Relaxed surfaces of TiTaCu (P4/nmm)

Miller indices refer to the conventional cell with roughly a = 3.2 Å, c = 9.1 Å. A slab's termination, or an adsorbate's site, needn't be the most stable one. Unless it was free, the lattice is the bulk crystal's, which may come from another functional.

A (001) slab (2 Cu, 2 Ta and 2 Ti atoms), relaxed in RPBE:
6
Lattice="3.2549 0 0 0 3.2549 0 0 0 22.7582" pbc="T T F"
Cu 0.814 0.814 7.476
Ti 2.441 2.441 8.903
Ta 0.814 0.814 10.54
Ta 2.441 2.441 12.218
Ti 0.814 0.814 13.855
Cu 2.441 2.441 15.282

A (001) slab with CO added as an adsorbate (1 C, 8 Cu, 1 O, 8 Ta and 8 Ti atoms), relaxed in RPBE with the first 12 atoms held:
26
Lattice="6.5098 0 0 0 6.5098 0 0 0 22.7582" pbc="T T F"
Cu 0.814 0.814 6.226
Cu 4.069 0.814 6.226
Cu 0.814 4.069 6.226
Cu 4.069 4.069 6.226
Ti 2.441 2.441 7.653
Ti 5.696 2.441 7.653
Ti 2.441 5.696 7.653
Ti 5.696 5.696 7.653
Ta 0.814 0.814 9.29
Ta 4.069 0.814 9.29
Ta 0.814 4.069 9.29
Ta 4.069 4.069 9.29
Ta 2.423 2.46 10.971
Ta 5.714 2.46 10.971
Ta 2.423 5.678 10.969
Ta 5.714 5.678 10.969
Ti 4.069 0.814 12.512
Ti 0.814 0.812 12.591
Ti 4.069 4.072 12.592
Ti 0.814 4.07 12.827
Cu 2.54 2.341 14.026
Cu 5.597 2.341 14.026
Cu 2.54 5.799 14.026
Cu 5.597 5.799 14.026
C 0.814 4.033 14.971
O 0.814 4.025 16.157
